Relaxed structures: amorphous Al56P24Si13La7 oxide

A learned potential made each cell by melting and quenching, and DFT then relaxed it at 0 K.

A cell of the glass, with its volume free (Al20La2O63P8Si5), relaxed in r2SCAN+rVV10:
98
Lattice="10.532 0 0 0 10.532 0 0 0 10.532" pbc="T T T"
P 8.63 7.516 0.029
O 2.224 0.073 0.065
P 3.742 0.254 0.087
O 1.602 3.836 0.195
O 3.962 4.72 0.339
O 10.08 7.15 0.315
La 7.872 10.439 0.583
Al 0.641 0.411 0.765
O 1.981 6.102 0.944
Al 0.05 3.471 1.047
O 6.727 4.41 1.037
P 2.609 4.683 1.047
Al 5.419 5.679 1.028
O 7.877 8.127 1.175
O 4.252 0.703 1.416
O 7.242 1.998 1.353
O 10.026 9.925 1.542
Al 0.377 6.474 1.695
O 0.507 1.935 1.786
O 10.144 4.925 1.803
P 6.677 3.226 2.054
O 2.656 4.135 2.432
O 5.223 3.054 2.471
O 5.24 6.096 2.675
O 0.608 7.898 2.739
O 2.592 9.646 2.703
O 7.953 9.921 2.97
Al 3.808 0.289 3.108
Al 9.752 9.462 3.214
O 5.415 9.969 3.19
O 7.542 3.519 3.319
O 2.779 1.79 3.417
O 2.959 7.009 3.4
Si 2.069 8.311 3.38
Al 1.001 1.88 3.563
Al 3.86 3.302 3.601
P 6.74 10.177 3.884
O 10.404 0.487 4.009
Si 4.297 6.235 3.981
O 0.299 3.46 4.19
O 6.823 1.114 4.25
O 3.931 4.767 4.549
O 9.506 8.442 4.662
Al 7.493 2.629 4.835
O 0.549 6.018 4.766
O 4.736 2.32 4.947
O 1.666 8.785 4.917
O 6.866 9.255 5.081
O 3.73 0.085 5.224
P 0.208 4.6 5.216
O 4.833 7.184 5.164
Al 0.422 7.642 5.643
O 1.342 1.436 5.74
Al 10.155 0.799 5.767
O 9.303 4.678 5.784
P 4.501 1.234 5.946
O 8.593 1.631 5.921
Al 8.195 8.379 5.878
Al 2.029 10.203 6.015
O 6.683 3.591 6.077
O 1.197 4.235 6.355
O 7.381 6.854 6.393
O 5.766 0.815 6.71
Al 5.63 7.019 6.655
O 0.21 9.945 6.688
O 9.623 7.504 6.907
O 3.518 1.78 7.022
Al 8.771 5.866 7.05
O 1.65 7.303 7.03
Al 7.51 0.732 7.1
Al 1.628 2.646 7.068
O 8.273 9.692 7.162
O 5.295 5.367 7.266
P 6.236 4.197 7.386
O 2.761 9.732 7.524
O 0.067 2.227 7.857
O 5.357 8.087 8.009
Al 9.764 8.994 8.02
O 7.58 4.648 8.055
Si 2.031 8.469 8.153
O 5.609 3.197 8.339
O 2.55 3.495 8.356
O 9.85 5.399 8.445
O 8.047 1.511 8.601
Al 4.001 2.599 8.553
La 1.58 5.552 8.706
Si 9.551 1.96 9.029
O 0.683 8.721 8.974
O 3.041 7.601 9.147
Si 4.627 7.996 9.43
O 8.623 8.587 9.429
Al 8.614 4.782 9.537
O 4.17 1.312 9.628
O 10.046 0.775 9.988
O 9.419 3.279 10.111
O 7.91 6.24 10.116
O 4.511 9.497 10.181
O 5.293 7.001 10.457

A cell of the glass, with its volume free (Al20La3O65P9Si4), relaxed in r2SCAN+rVV10:
101
Lattice="10.7793 0 0 0 10.7793 0 0 0 10.7793" pbc="T T T"
La 7.687 6.252 0.012
O 8.783 4.202 0.229
O 7.415 9.042 0.154
O 4.329 10.692 0.179
Al 2.181 4.768 0.269
O 0.695 8.323 0.411
Al 7.245 3.188 0.511
O 9.646 10.044 0.732
O 6.18 1.675 0.979
O 3.596 8.483 1.27
P 8.441 9.137 1.309
O 2.953 3.642 1.445
Al 1.978 7.522 1.392
P 3.837 9.966 1.461
O 1.323 5.801 1.622
O 8.985 7.786 1.584
O 2.516 10.624 1.872
O 6.711 6.527 2.046
O 7.367 3.608 2.315
O 9.111 1.911 2.384
O 7.958 10.044 2.434
O 4.954 10.239 2.492
P 2.954 3.323 2.933
O 9.788 4.272 2.869
P 8.69 3.257 3.031
O 1.561 8.365 2.972
Al 0.542 5.097 3.053
Al 9.095 0.372 3.222
Al 1.524 10.097 3.214
O 3.277 1.882 3.25
O 10.665 10.525 3.433
La 5.673 1.971 3.489
O 4.24 4.025 3.514
P 6.99 6.783 3.516
O 1.669 3.829 3.596
O 3.196 6.491 3.749
O 8.453 6.628 3.918
O 6.537 8.203 3.876
Al 5.437 9.503 4.052
Al 4.444 5.551 4.349
O 6.16 5.779 4.323
O 0.313 6.364 4.251
Al 1.83 7.291 4.344
O 8.276 3.007 4.477
O 3.918 9.148 4.757
O 5.97 0.147 4.905
O 8.891 0.558 4.931
O 1.691 10.411 5.004
Al 9.594 7.02 5.218
Al 10.538 10.49 5.399
O 10.243 8.668 5.705
O 5.391 2.723 5.793
Si 2.81 9.524 5.824
Al 9.116 2.169 5.897
O 2.04 8.036 5.992
O 4.22 5.214 6.083
O 9.768 3.93 6.32
O 8.208 7.064 6.449
O 10.516 1.159 6.547
O 5.713 7.5 6.518
Si 4.502 3.704 6.701
O 10.59 6.307 6.684
La 5.59 0.714 7.083
Al 0.559 8.078 7.097
O 7.847 1.974 7.175
P 7.067 7.586 7.248
O 3.411 10.244 7.159
O 3.308 2.877 7.308
P 10.498 4.85 7.289
Al 5.062 6.133 7.511
O 1.102 4.306 7.6
O 0.815 9.823 7.567
O 7.315 9.016 7.743
O 5.375 4.383 7.978
Al 0.05 0.727 8.27
O 3.784 6.818 8.427
O 6.719 6.67 8.478
O 1.302 7.26 8.522
O 1.747 1.344 8.635
Al 2.091 3.162 8.635
O 9.695 5.045 8.607
Al 2.23 10.365 8.584
O 8.987 0.205 8.732
Si 8.458 1.764 8.655
O 9.973 2.353 8.895
P 2.647 7.425 9.211
Al 7.896 9.694 9.277
O 4.877 1.973 9.426
O 2.895 8.92 9.425
O 6.417 10.765 9.384
O 9.568 8.62 9.514
Al 4.917 3.74 9.599
O 3.24 4.161 9.683
O 7.538 2.311 9.789
Al 10.051 3.846 9.88
O 0.608 10.44 9.889
O 0.937 3.815 10.239
Si 5.575 0.916 10.44
P 10.597 9.278 10.459
O 2.597 6.644 10.565
O 6.073 4.404 10.715

A cell of the glass, with its volume free (Al19La3O63P8Si5), relaxed in r2SCAN+rVV10:
98
Lattice="10.6562 0 0 0 10.6562 0 0 0 10.6562" pbc="T T T"
Al 8.671 0.81 0.138
La 3.551 7.603 0.238
Al 0.447 2.438 0.434
La 8.463 4.465 0.427
O 8.029 7.281 0.447
O 0.5 4.185 0.496
O 4.474 0.658 0.694
O 5.699 6.987 1.18
Al 5.178 4.335 1.595
P 7.001 7.636 1.556
O 7 9.135 1.784
O 8.512 0.737 1.92
O 3.792 5.391 1.87
O 0.413 1.732 2.089
O 9.638 5.67 2.115
O 3.426 9.08 2.077
Si 4.681 1.277 2.204
O 4.671 2.833 2.249
O 6.773 4.638 2.303
O 1.428 6.254 2.352
O 3.158 0.846 2.898
Si 2.574 5.185 2.893
P 10.619 6.398 2.945
O 7.473 7.055 2.925
Al 7.474 10.36 2.978
O 5.789 0.545 3.096
O 2.1 3.701 3.078
Al 9.825 1.098 3.206
Al 1.743 2.055 3.221
O 10.369 7.849 3.205
P 3.011 9.855 3.276
Si 7.053 5.599 3.617
O 1.549 9.802 3.568
O 9.414 10.12 3.825
O 8.734 2.071 4.224
O 0.128 5.694 4.349
O 5.597 5.901 4.291
O 2.905 5.798 4.447
O 3.963 9.691 4.433
O 8.223 5.063 4.523
Al 0.213 9.033 4.509
O 0.874 1.503 4.581
O 7.124 10.037 4.728
Al 5.459 10.432 5.134
Si 4.386 5.442 5.257
O 4.376 3.863 5.393
O 1.299 7.998 5.48
Al 9.62 4.805 5.552
Al 1.391 6.213 5.614
Al 8.764 10.115 5.571
P 8.284 2.269 5.69
O 6.857 2.768 5.678
O 8.964 8.365 5.894
O 10.554 10.186 5.952
O 4.699 1.208 6.095
O 0.877 4.376 6.094
Al 1.131 0.716 6.15
O 9.201 3.291 6.343
Al 5.289 2.842 6.42
O 8.37 0.952 6.463
O 7.191 6.767 6.509
O 4.247 6.245 6.627
O 9.609 6.125 6.74
O 5.267 9.558 6.723
P 8.576 7.236 6.843
O 2.387 10.231 6.829
O 1.399 2.134 7.185
Al 4.021 0.022 7.262
O 1.611 6.55 7.302
Al 1.852 8.41 7.262
P 1.425 3.643 7.361
O 2.802 4.174 7.685
La 5.708 7.727 8.007
O 5.484 3.464 8.094
Al 3.066 5.99 8.131
O 8.538 7.821 8.314
O 3.277 7.915 8.41
O 0.601 9.092 8.415
O 0.508 3.992 8.563
O 4.205 0.51 8.933
O 7.092 5.158 9.108
O 4.642 5.644 9.139
P 5.719 4.515 9.177
Si 0.718 5.067 9.828
O 2.1 5.871 9.779
O 9.965 5.884 9.752
Al 9.282 7.452 9.88
P 0.51 9.543 9.86
O 7.171 0.524 10.038
O 5.312 8.902 10.003
O 10.192 0.044 10.093
Al 5.583 10.597 10.058
Al 2.992 0.697 10.221
O 1.946 1.98 10.415
O 1.944 9.875 10.379
O 9.369 2.409 10.639
O 5.622 3.875 10.59
O 10.594 8.355 10.655

A cell of the glass, with its volume free (Al21La2O67P9Si5), relaxed in r2SCAN+rVV10:
104
Lattice="10.9178 0 0 0 10.9178 0 0 0 10.9178" pbc="T T T"
P 9.78 5.82 0.035
O 7.403 2.368 0.246
Al 10.781 3.094 0.248
O 3.225 1.076 0.279
O 8.415 5.208 0.333
P 4.73 0.535 0.436
P 2.784 2.603 0.385
O 7.487 7.993 0.407
O 10.307 8.922 0.368
O 1.838 9.432 0.537
Al 8.669 9.315 0.934
O 4.465 10.019 0.872
O 2.092 6.877 1.056
O 9.358 0.44 1.223
O 10.218 6.564 1.274
Al 0.563 7.88 1.261
O 6.338 4.306 1.373
O 5.362 1.343 1.54
Al 6.544 2.65 1.786
O 4.426 6.443 1.76
O 10.297 2.638 1.898
O 2.718 2.86 1.883
Al 2.951 9.797 1.865
O 0.854 0.697 2.003
La 6.908 6.564 2.084
P 10.303 1.12 2.229
P 3.076 6.874 2.285
O 8.797 8.783 2.585
O 3.188 8.34 2.776
O 0.441 8.214 2.94
Al 2.076 1.576 2.957
O 3.197 0.179 3.1
O 2.444 6.021 3.394
O 7.02 2.402 3.457
O 9.926 0.771 3.627
Si 9.891 8.186 3.582
O 6.441 8.083 3.742
O 9.31 6.786 4.173
O 7.684 10.256 4.435
O 1.593 2.091 4.467
Al 3.994 0.023 4.686
O 8.233 4.178 4.702
P 7.561 2.813 4.83
P 6.659 9.172 4.767
O 10.13 9.228 4.909
O 5.348 9.958 4.851
Al 1.757 6.113 5.026
Al 9.106 0.134 5.059
O 8.456 1.785 5.445
Al 9.244 5.503 5.356
O 4.054 1.676 5.526
O 0.169 5.12 5.517
O 1.197 7.64 5.549
O 6.346 2.921 5.825
O 2.913 10.128 5.764
O 3.245 5.753 5.93
Al 2.314 2.222 5.987
O 7.075 8.538 6.094
Si 0.154 8.659 6.143
Si 5.243 2.025 6.673
O 9.688 10.799 6.68
O 1.92 3.632 6.831
O 8.301 5.999 6.768
Si 0.514 4.352 7.01
O 5.51 5.596 7.005
P 4.084 6.147 7.136
P 2.31 10.461 7.105
O 5.67 0.583 7.234
O 1.938 1.002 7.209
O 10.076 7.892 7.212
O 1.038 9.613 7.163
O 10.205 3.369 7.328
Al 8.147 7.786 7.28
O 3.975 7.624 7.444
O 4.609 2.919 7.825
O 0.703 5.58 8.01
Al 7.004 5.489 8.112
Si 9.225 10.672 8.193
O 8.274 9.339 8.349
O 3.247 10.148 8.307
Al 9.094 2.784 8.499
O 3.507 5.506 8.485
Al 0.04 7.032 8.546
O 8.351 1.105 8.601
Al 5.036 10.582 8.55
O 7.214 7.165 8.676
O 7.903 4.02 8.817
Al 4.434 4.111 9.063
O 10.489 10.636 9.221
O 1.173 8.108 9.334
O 5.478 9.1 9.313
O 5.87 4.927 9.614
O 9.709 6.689 9.708
La 3.519 7.792 9.741
Al 7.166 8.699 9.704
O 5.29 0.735 9.972
O 9.723 2.315 10.098
Al 0.545 9.569 10.172
Al 8.454 1.056 10.553
O 1.44 2.588 10.649
O 3.773 3.458 10.571
Al 7.14 4.107 10.588
O 10.829 4.741 10.715
O 7.779 10.321 10.656

A cell of the glass, with its volume free (Al20La3O65P9Si4), relaxed in r2SCAN+rVV10:
101
Lattice="10.8144 0 0 0 10.8144 0 0 0 10.8144" pbc="T T T"
O 9.157 0.736 0.386
Si 8.958 2.302 0.467
O 7.312 2.681 0.534
Al 9.958 10.016 0.484
O 0.35 7.191 0.765
O 1.52 1.65 0.93
O 3.786 8.736 0.901
O 8.774 8.716 0.886
Al 7.071 9.091 1.068
O 5.009 2.904 1.444
O 2.862 4.223 1.6
O 6.423 10.677 1.59
O 6.369 7.697 1.745
O 9.532 3.004 1.831
Si 6.553 3.438 1.801
O 6.701 4.993 1.857
La 0.58 4.803 2.013
O 0.095 9.85 2.07
Al 0.557 8.121 2.197
P 3.8 3.407 2.411
P 3.403 8.955 2.37
Al 1.986 0.978 2.478
O 3.012 10.417 2.454
O 2.239 8.04 2.72
Al 6.731 6.444 2.833
O 3.298 2.076 2.974
O 7.045 2.674 3.131
Al 8.795 2.484 3.428
O 10.73 6.991 3.416
O 4.534 8.764 3.365
O 4.534 4.14 3.497
O 0.728 1.081 3.643
O 8.308 6.557 3.588
La 5.996 0.464 3.667
O 8.815 0.78 3.674
Al 10.198 10.525 3.687
O 1.206 3.779 3.799
O 9.215 8.893 3.845
P 9.417 7.418 4.164
O 5.686 6.381 4.376
O 9.187 3.721 4.619
Al 1.229 2.369 4.804
Al 5.172 8.046 4.886
Al 5.01 4.811 5.05
O 6.572 9.182 5.096
O 4.229 0.15 5.158
O 0.092 10.142 5.303
O 9.6 7.129 5.639
O 3.418 5.162 5.753
O 2.48 1.745 5.856
O 6.869 0.818 5.986
O 0.027 2.541 6.044
O 5.805 3.605 5.978
P 9.717 3.555 6.064
O 4.14 8.011 6.234
P 3.487 0.729 6.342
Si 7.186 10.077 6.308
O 8.778 9.83 6.575
O 10.149 4.85 6.731
P 10.326 9.88 6.657
Al 6.025 2.151 6.868
O 8.614 2.865 6.883
O 1.619 6.49 6.9
P 2.645 5.384 7.015
Al 10.585 6.65 7.082
O 2.833 10.401 7.162
O 4.465 1.419 7.322
O 0.07 8.547 7.255
Al 3.389 8.776 7.542
O 1.989 4.144 7.588
O 6.439 9.695 7.678
O 10.787 0.008 7.757
O 3.807 5.79 8.096
O 6.675 2.136 8.543
Al 8.118 3.07 8.52
O 8.098 4.773 8.709
O 10.194 6.542 8.824
Al 0.67 9.499 8.832
O 7.049 7.358 8.922
O 2.184 8.537 8.915
O 4.586 8.511 8.947
Si 6.227 8.698 8.917
O 1.59 1.946 9.271
Al 1.748 3.666 9.267
Al 9.759 4.977 9.576
P 4.101 5.301 9.599
O 9.333 2.977 9.843
O 3.45 3.949 9.772
O 5.588 5.21 9.837
Al 7.25 5.868 9.755
O 10.125 9.042 9.799
O 0.547 4.481 10.201
Al 3.339 8.085 10.18
O 6.552 9.572 10.219
O 1.066 10.559 10.294
O 3.403 0.634 10.407
P 1.934 1.005 10.405
La 5.671 0.964 10.375
O 3.446 6.365 10.458
Al 9.749 7.461 10.507
O 8.737 5.96 10.794

A cell of the glass, with its volume free (Al20La2O63P8Si5), relaxed in r2SCAN+rVV10:
98
Lattice="10.9408 0 0 0 10.9408 0 0 0 10.9408" pbc="T T T"
O 9.262 0.572 0.149
O 5.767 7.176 0.293
O 9.386 6.871 0.67
O 7.691 9.365 0.713
Al 5.314 1.047 0.882
O 6.708 2.047 1.069
Si 0.457 3.286 1.053
O 2.066 3.574 1.147
Al 6.192 8.692 1.145
O 5.079 10.206 1.134
Al 2.451 1.77 1.432
O 1.247 6.579 1.381
Al 1.568 8.28 1.356
O 2.441 10.755 1.401
O 10.494 4.372 1.837
La 3.545 5.398 1.824
Al 10.5 6.212 1.761
O 0.628 1.811 1.884
O 3.276 8.433 1.915
O 4.107 1.704 2.041
O 5.453 4.035 1.999
Si 3.715 9.978 2.154
P 6.566 3.056 2.275
O 7.893 3.755 2.445
O 0.612 8.891 2.703
O 6.179 8.38 2.812
Al 9.319 4.261 3.305
O 9.689 6.171 3.327
O 4.943 6.284 3.444
O 6.24 2.125 3.475
O 4.103 10.629 3.572
Al 0.429 1.696 3.671
O 2.114 4.925 3.758
Al 4.679 1.358 3.862
P 5.786 7.424 3.942
O 0.759 0.044 4.029
O 1.99 2.448 4.122
O 10.083 2.789 4.051
P 0.731 9.465 4.106
O 7.088 6.989 4.608
P 1.951 3.866 4.813
Al 8.73 6.479 4.788
O 2.005 8.968 4.811
O 4.98 8.264 4.926
O 10.427 9.058 4.875
O 8.769 4.728 5.003
O 4.597 1.836 5.532
Al 3.417 8.286 5.625
O 0.7 3.925 5.679
Al 9.862 3.567 5.801
O 3.164 3.93 5.763
O 8.653 2.328 6.29
O 3.031 6.744 6.307
O 9.219 7.31 6.354
Al 9.735 9.065 6.485
Si 4.176 2.942 6.608
O 10.885 1.063 6.662
O 0.745 6.261 6.824
O 8.738 10.479 6.774
Si 9.28 1.043 7.038
O 3.904 8.878 7.21
O 5.216 4.046 7.325
O 2.603 10.923 7.309
O 9.579 4.543 7.425
Al 10.099 6.186 7.459
P 2.097 6.463 7.477
O 0.183 9.331 7.617
Al 0.89 0.037 7.657
O 3.45 2.325 7.918
O 6.566 1.671 8.017
P 3.657 10.089 8.021
O 5.12 10.708 8.017
La 7.635 3.691 8.204
O 2.63 5.224 8.186
O 1.952 7.562 8.544
O 9.189 1.573 8.602
Al 4.3 4.938 8.625
P 6.052 0.625 8.909
O 5.116 6.466 8.94
O 10.239 7.011 8.994
Al 0.466 8.384 9.147
O 0.694 0.375 9.397
O 7.402 7.434 9.373
O 3.304 9.96 9.487
Al 3.622 2.448 9.614
O 7.079 10.7 9.608
O 9.426 9.237 9.767
P 6.299 6.511 9.918
O 5.12 1.246 10.02
Al 10.273 1.417 9.954
O 6.887 5.115 10.043
O 4.152 4 10.085
Al 8.986 7.55 10.137
Al 1.99 10.664 10.511
O 2.626 1.46 10.622
O 10.809 2.948 10.554
Si 8.453 10.253 10.579
O 1.161 9.023 10.715
